Relaxed structures from a DFT study of interstitial O near the interface of amorphous Al2O3 on amorphous InGa3Zn2O8

They can include metastable forms and reference structures, such as a clean host or a free molecule. Learned potentials proposed many of the starting structures, and made any amorphous part.

A periodic cell (Al104Ga60In20O317Zn40, charge -2), relaxed in HSE06:
541
Lattice="11 11 0 -11 11 0 0 0 25.3497" pbc="T T T"
Ga -2.586 4.021 0.227
O 7.864 9.301 0.217
O -3.137 9.366 0.227
In 2.535 14.859 0.233
O -1.108 15.821 0.165
O 0.302 9.973 0.263
O 0.29 20.906 0.303
In 2.691 4.016 0.399
Ga -2.799 15.167 0.42
Zn -3.515 11.325 0.591
O -5.367 7.174 0.687
O 5.509 7.369 0.727
Zn 7.443 11.217 0.656
Zn 3.622 11.707 0.659
Zn -7.398 11.777 0.659
Ga -1.399 9.154 0.9
Ga 5.56 16.212 0.931
Ga 3.478 18.282 0.946
Ga 3.519 7.434 1.016
Ga -1.423 20.04 0.954
O -2.032 5.576 1.134
O 3.717 16.417 1.117
O 3.775 5.557 1.195
In 0.008 6.241 1.226
O 1.546 7.76 1.16
O 5.849 14.17 1.17
O -5.178 14.33 1.199
In 0.147 17.184 1.162
O 1.572 18.774 1.198
Ga -5.301 16.453 1.282
O -3.44 16.632 1.345
Zn -0.287 14.113 1.39
O -1.985 2.929 1.586
Zn -0.012 2.908 1.628
O 0.266 12.198 1.639
O 3.028 13.343 1.626
O 3.272 10.168 1.74
O -8.08 13.381 1.668
O -2.238 13.947 1.729
O 0.336 1.002 1.75
O -7.696 10.227 1.766
Zn -9.522 9.728 1.887
Zn 1.432 9.723 1.861
O -2.02 10.591 2.12
O 8.963 10.479 2.172
O 6.266 11.361 2.211
O -4.679 11.459 2.18
O -1.112 7.864 2.303
O -1.172 18.648 2.316
O 0.663 4.545 2.39
O 0.623 15.533 2.406
Ga 6.053 13.117 2.613
Ga -4.899 13.211 2.589
O -7.049 7.834 2.711
O -4.994 5.516 2.773
Zn -2.666 6.476 2.765
O 3.852 7.929 2.867
Ga -0.724 11.535 3.018
Zn -2.819 17.463 2.954
O -3.753 8.043 3.092
Ga 10.275 11.376 3.114
O -5.277 16.715 3.153
Zn -2.322 3.721 3.257
Ga -5.377 7.301 3.278
O 7.202 8.059 3.383
In -3.712 10.064 3.418
Ga 2.802 13.078 3.393
Zn -2.32 14.683 3.441
O 0.339 9.95 3.536
Ga 3.77 9.914 3.481
Ga -7.142 9.965 3.467
In 7.234 10.069 3.533
Ga -8.207 13.061 3.454
Ga 5.509 7.486 3.623
O 0.344 20.809 3.571
O -6.376 13.587 3.847
O 4.649 13.564 3.843
O 0.895 6.801 3.923
Ga -0.312 8.186 3.942
O 7.298 13.464 3.925
Zn 4.752 15.603 3.871
Ga -0.329 19.053 3.94
Zn 4.577 4.577 4.021
O 0.967 17.769 3.961
Ga 1.175 4.881 4.115
O 2.816 11.424 4.117
O -3.82 13.492 4.082
Ga 1.239 15.853 4.089
O -8.181 11.407 4.158
Zn 2.828 18.176 4.247
O -1.002 1.797 4.302
O -2.325 5.276 4.303
O -1.056 12.87 4.298
Zn 2.721 7.215 4.403
O -5.57 9.828 4.38
O 5.325 9.751 4.441
O -2.313 16.269 4.428
O 1.725 3.004 4.576
O 1.767 13.992 4.567
O 3.105 16.243 4.671
O 2.973 5.278 4.802
O -8.019 8.956 4.988
O -2.459 10.689 4.983
O 8.567 10.69 5.01
O -5.846 7.249 5.121
O 2.807 9.021 5.115
Zn -9.435 10.313 5.09
Zn 1.483 10.482 5.091
Ga 8.291 12.539 5.219
Ga -2.725 12.514 5.269
O 4.921 7.324 5.374
Ga -5.503 13.475 5.543
O -0.998 8.076 5.614
Ga 5.441 13.482 5.558
O 5.88 15.279 5.61
O -0.997 19.036 5.633
O -5.147 15.289 5.739
Zn -0.307 2.895 5.845
O 0.443 4.71 5.848
O 0.515 15.704 5.846
Ga -6.359 8.88 5.936
Zn -0.315 13.921 5.88
Ga 4.408 8.943 6.105
O 6.599 12.175 6.099
In -3.221 4.995 6.195
O -4.366 12.205 6.231
In -3.244 15.99 6.304
Zn 4.769 16.893 6.387
O -2.269 2.874 6.503
In 2.397 3.893 6.536
Zn 4.759 5.846 6.502
O -2.241 13.86 6.546
In 2.429 14.87 6.511
Zn -0.305 6.382 6.561
Zn -0.285 17.348 6.578
In -1.938 9.592 6.704
In 9.081 9.568 6.725
O 0.474 10.369 6.681
O -6.977 13.469 6.721
O 0.586 21.298 6.704
O 4.028 13.451 6.754
O -6.469 10.451 6.986
O 4.493 10.499 7.105
O -3.951 9.171 7.236
O 7.074 9.209 7.316
Ga -4.709 10.825 7.44
Ga 6.288 10.847 7.375
O 0.938 2.483 7.454
O -1.864 5.777 7.464
O 1.279 7.118 7.456
O 0.956 13.464 7.461
O -1.835 16.762 7.516
O 1.283 18.07 7.511
O -4.727 6.019 7.641
Ga 0.801 8.809 7.73
Zn -9.493 11.62 7.736
O 3.609 16.102 7.729
O -4.739 17.065 7.727
O 3.552 5.107 7.812
O -6.796 8.047 7.757
Zn 1.498 11.582 7.807
Ga 0.839 19.768 7.798
O 4.114 8.124 7.952
O -2.217 11.249 8.134
O 8.878 11.286 8.097
Ga -6.585 12.947 8.428
O -0.93 8.854 8.462
Ga 4.443 12.932 8.461
In -2.997 13.22 8.507
In 8.043 13.23 8.49
O -0.903 19.874 8.499
Ga -7.152 9.775 8.639
Zn 2.792 6.73 8.719
O 6.13 12.183 8.708
Zn 2.851 17.707 8.699
In -4.847 7.823 8.769
In 6.125 7.866 8.849
O 1.94 9.67 8.847
Ga 3.818 9.842 8.826
O -4.919 12.181 8.756
O -8.964 9.512 8.929
O -7.871 11.747 8.863
Ga 5.421 15.846 8.927
O -3.896 4.002 9.049
O 3.148 11.789 8.978
O -3.893 15.012 9.049
Ga -5.574 15.852 8.999
Ga 0.359 2.735 9.226
Zn -2.242 5.133 9.221
Ga 0.346 13.754 9.214
Zn -2.22 16.128 9.273
O -1.355 3.233 9.544
O -5.537 9.709 9.612
O -1.37 14.233 9.551
O 0.256 0.881 9.724
O 5.461 9.726 9.739
O 0.197 11.908 9.744
O -6.53 14.304 9.666
O 4.477 14.319 9.656
Ga 9.599 10.947 9.8
Ga -1.45 10.956 9.824
O 1.581 3.95 9.877
Ga -1.527 7.915 9.909
O 1.584 14.951 9.869
Ga -1.523 18.925 9.94
O -6.157 6.306 9.965
O 4.872 6.301 10.039
O -3.249 7.335 9.979
O -3.244 18.352 10.017
O -0.982 6.238 10.381
Zn -9.06 11.046 10.353
Zn 1.851 11.088 10.401
O -0.964 17.253 10.416
O 2.029 6.926 10.625
Zn -4.741 11.254 10.581
Zn 6.326 11.266 10.588
O -2.807 12.032 10.609
O 8.226 12.022 10.582
O 2.092 17.905 10.648
Ga 3.065 3.349 10.847
Ga 3.069 14.343 10.834
O -1.223 9.475 10.993
O -1.213 20.487 11.011
In 0.682 5.394 11.206
In 0.713 16.402 11.215
O -8.017 9.794 11.348
O 2.953 9.788 11.275
O -8.554 12.738 11.523
O 2.446 12.745 11.543
In -1.839 2.596 11.697
Zn -3.158 6.302 11.734
In -1.828 13.602 11.699
Ga 4.468 6.346 11.827
Zn -3.141 17.317 11.765
Ga 4.438 17.356 11.769
Ga 2.192 8.268 11.898
Ga 2.203 19.274 11.909
O 3.571 15.653 12.049
O -0.031 3.549 12.086
O -2.822 4.438 12.143
O 3.566 4.655 12.068
O -5.681 12.006 12.105
O 5.329 12.016 12.09
O -0.024 14.562 12.089
O -2.817 15.445 12.15
O -4.92 6.897 12.417
O 6.099 6.884 12.478
Zn 3.689 11.125 12.498
Zn -7.321 11.132 12.554
O -0.7 1.048 12.829
Ga 1.079 1.506 12.806
Ga -1.144 9.09 12.845
O -0.683 12.055 12.829
Ga 1.094 12.507 12.834
Ga -1.132 20.106 12.864
O 3.502 7.478 12.987
O -2.492 7.826 12.968
O 0.633 8.322 12.998
O 3.506 18.461 12.987
O -2.482 18.842 12.995
O 0.636 19.323 13.005
O 0.663 5.644 13.303
O 0.682 16.648 13.312
Ga -4.785 12.834 13.436
Ga 6.201 12.834 13.443
Ga -4.247 8.224 13.548
O -9.022 11.032 13.529
O 2.009 11.021 13.522
Ga 6.765 8.229 13.586
O -2.945 13.091 13.631
O 8.043 13.087 13.627
O -4.988 14.641 13.707
O 6.006 14.643 13.712
Al -3.166 4.075 13.835
O -4.407 10.017 13.803
O 6.577 10.021 13.815
Zn -6.862 15.103 13.788
Al -3.159 15.078 13.843
Zn 4.132 15.118 13.778
Al 0.163 4.055 13.856
Al 0.167 15.063 13.857
O 1.386 2.779 14.031
O 1.395 13.791 14.042
Al 0.729 7.06 14.282
Al 0.73 18.065 14.291
O -1.275 10.012 14.43
O 9.73 10.013 14.461
O -1.46 4.01 14.594
Ga -1.534 11.935 14.585
Ga 9.453 11.929 14.59
O -1.452 15.025 14.599
O -3.482 5.595 14.792
Al -7.227 7.495 14.835
Al 3.771 7.498 14.849
O -3.485 16.587 14.814
O 4.227 5.695 15.019
O 4.228 16.696 15.015
O -5.196 7.595 15.1
O 5.8 7.596 15.129
O -7.568 9.299 15.097
O 3.429 9.292 15.124
O -5.448 12.338 15.142
O 5.538 12.339 15.146
Al -8.944 10.453 15.166
Al 2.071 10.464 15.175
O 2.12 6.804 15.274
O -0.639 7.279 15.332
Al -4.484 10.821 15.341
O 2.123 17.812 15.279
O -0.642 18.27 15.338
Al 6.495 10.82 15.354
O 3.334 3.418 15.516
O 3.336 14.428 15.522
Al -5.098 5.774 15.627
Al -5.102 16.776 15.645
Al -2.2 6.482 15.728
Al -2.199 17.478 15.741
Al 1.508 2.506 15.809
O 0.858 4.293 15.838
Al 2.56 5.119 15.849
Al 1.519 13.517 15.821
O -0.425 1.906 15.869
Al -1.013 8.995 15.931
O -2.89 11.359 15.921
O 8.088 11.365 15.923
O -0.414 12.91 15.861
O 0.861 15.297 15.856
Al 2.564 16.131 15.853
O 0.709 9.665 16.038
O -8.679 11.95 16.042
O 2.345 11.965 16.046
Al -1.006 19.978 15.962
O 0.727 20.621 16.036
O -2.687 8.206 16.086
O -2.689 19.2 16.109
Al -6.165 13.68 16.178
Al 4.836 13.691 16.181
Al -1.145 3.552 16.376
Al -1.126 14.56 16.38
O -5.208 9.775 16.53
O -5.138 15.109 16.499
O 5.87 15.117 16.49
O 5.788 9.77 16.551
Al -4.352 8.19 16.738
Al 6.652 8.193 16.776
Al -6.872 9.338 16.755
Al 4.124 9.333 16.788
O -1.939 5.172 16.92
O -2.822 13.863 16.938
O -1.933 16.175 16.937
O -2.832 2.856 16.96
O -6.893 7.621 16.989
O 4.093 7.614 17.015
O -4.233 6.352 17.171
O -4.238 17.346 17.189
Al -3.603 4.412 17.36
Al -3.6 15.408 17.357
Al -2.939 12.208 17.485
Al 8.042 12.193 17.494
O 2.644 5.281 17.593
O -8.056 10.184 17.61
O 2.935 10.2 17.619
O 2.668 16.297 17.592
O -6.626 12.91 17.651
O 4.415 12.934 17.672
O 1.63 2.572 17.753
Al 1.19 9.637 17.776
O 1.648 13.58 17.766
Al 1.211 20.6 17.772
Al -8.252 12.009 17.904
Al 2.782 12.03 17.915
Al 2.908 6.954 18.131
O -0.717 9.141 18.122
Al 2.956 17.962 18.145
O -0.709 20.102 18.096
O -0.575 3.48 18.186
O 1.473 7.962 18.209
O -0.575 14.474 18.193
Al 1.275 4.33 18.346
O -4.368 11.602 18.311
O 1.5 18.945 18.258
O 6.642 11.571 18.357
Al 1.318 15.34 18.359
Al 0.026 1.808 18.516
O -4.045 8.506 18.457
O 6.943 8.487 18.503
O -1.522 11.843 18.477
O 9.477 11.827 18.456
O 0.223 5.738 18.582
O -10.016 11.208 18.553
O 1.003 11.238 18.587
Al 0.038 12.826 18.557
O 0.235 16.726 18.584
Al -3.642 6.816 18.935
Al -0.157 7.446 18.949
Al -1.429 5.06 18.951
Al -1.411 16.055 18.955
Al -3.652 17.785 18.96
Al -0.141 18.418 18.995
O -3.359 4.754 19.077
O -1.899 6.861 19.069
O -3.38 15.736 19.08
O -1.903 17.84 19.101
Al -5.803 12.516 19.19
Al 5.262 12.499 19.207
Al 9.602 10.269 19.321
Al -4.544 10.015 19.37
Al -1.446 10.285 19.354
O -6.216 9.298 19.549
Al 6.479 9.957 19.512
O 4.753 9.333 19.562
O -7.579 11.907 19.654
O 3.508 11.914 19.655
O 3.612 17.764 19.743
O 3.52 6.776 19.752
O 2.043 15.248 20.05
O 1.955 4.248 20.07
O -4.931 6.382 20.06
O 6.011 6.376 20.054
O -4.994 13.826 20.122
O 6.114 13.857 20.124
O 0.569 1.899 20.225
O -2.95 10.119 20.198
O 8.128 10.135 20.211
O 0.605 12.94 20.264
Al 4.971 7.801 20.546
Al -9.87 11.158 20.452
Al 1.099 11.174 20.477
O -5.313 11.356 20.535
Al -4.816 15.614 20.481
Al 6.277 15.657 20.518
Al -5.978 7.805 20.574
O -8.798 9.721 20.564
O 2.19 9.737 20.577
O 5.808 11.411 20.635
O -1.107 4.712 20.676
O 0.292 7.508 20.662
Al -7.102 10.428 20.659
Al 3.871 10.444 20.654
O -1.077 15.687 20.687
O 0.286 18.458 20.708
O -0.414 21.306 20.745
Al 3.019 5.487 20.823
O -0.456 10.367 20.772
Al 3.103 16.482 20.814
Al 1.374 3.031 21.245
O 6.398 8.675 21.318
Al 1.458 14.068 21.277
O 4.439 4.579 21.371
O 4.521 15.557 21.371
Al 0.136 5.851 21.531
Al 1.819 8.165 21.528
O -4.597 8.537 21.463
Al -4.387 12.582 21.514
Al 6.73 12.757 21.461
Al 1.851 19.152 21.521
Al 0.254 16.775 21.607
O -2.712 13.149 21.742
O 3.713 8.181 21.846
O -7.255 8.264 21.836
Al 7.773 9.549 21.849
Al -2.152 14.904 21.843
O 1.892 6.26 21.929
Al -3.329 9.6 21.87
O -3.695 15.828 21.886
O 2.016 17.327 21.884
O -3.696 4.859 22.027
O 8.392 13.329 21.985
Al -2.006 4.211 22.155
O -9.893 11.406 22.245
O -8.253 13.447 22.241
O 2.857 13.408 22.203
O 1.138 11.413 22.257
O 0.487 3.985 22.4
O 0.76 15.141 22.415
O -7.02 10.934 22.485
O 4.016 10.895 22.468
Al -0.285 10.236 22.595
Al -6.777 14.342 22.622
Al 4.296 14.331 22.624
Al -0.248 21.158 22.564
O -1.115 6.092 22.75
O -1.821 9.12 22.715
O -3.999 11.057 22.702
O -1.773 19.99 22.686
O 7.248 11.067 22.799
O -5.323 13.386 22.786
O 5.767 13.365 22.823
O 0.911 8.861 23.02
Al -8.439 11.825 23.036
Al 2.607 11.823 23.019
O -0.824 17.017 22.983
O 0.945 19.84 23.04
Al -4.317 5.785 23.419
O -5.886 6.414 23.379
O 5.196 6.426 23.375
Al -6.689 7.928 23.445
O -1.536 14.434 23.427
Al -4.28 16.663 23.361
Al -1.652 7.531 23.53
Al 4.319 7.894 23.456
Al -5.571 10.84 23.543
Al 5.503 10.803 23.461
Al 8.559 12.31 23.455
Al -2.165 12.77 23.474
Al -1.594 18.432 23.578
O 10.048 11.417 23.84
O -0.888 11.558 23.847
O -1.656 3.84 23.951
O -3.323 7.14 24.003
O 5.563 9.114 23.987
Al -0.058 15.359 24.043
O -3.287 18.037 23.981
Al 0.119 3.946 24.087
O -5.525 9.152 24.118
O 4.212 14.438 24.377
O -6.868 14.492 24.367
O -4.192 15.334 24.512
O -7.999 8.039 24.623
O 2.997 8.068 24.614
O -8.845 11.558 24.693
O 2.191 11.629 24.679
Al -5.118 13.682 24.698
O -4.26 4.609 24.817
Al 1.16 8.455 24.767
O -3.353 12.855 24.786
Al 5.835 13.543 24.751
Al 1.172 19.411 24.783
O 5.241 11.798 24.899
O -5.791 11.922 24.926
O 7.622 12.842 24.854
O 1.28 16.341 24.897
O 0.493 2.546 25.05
O 1.016 5.113 25.045
O -0.626 7.758 24.97
Al 6.671 8.127 24.992
Al -4.337 8.199 25.037
O 0.627 13.769 24.96
O -0.638 18.749 25.036
Al 0.44 0.736 25.223
Al 0.48 11.915 25.165
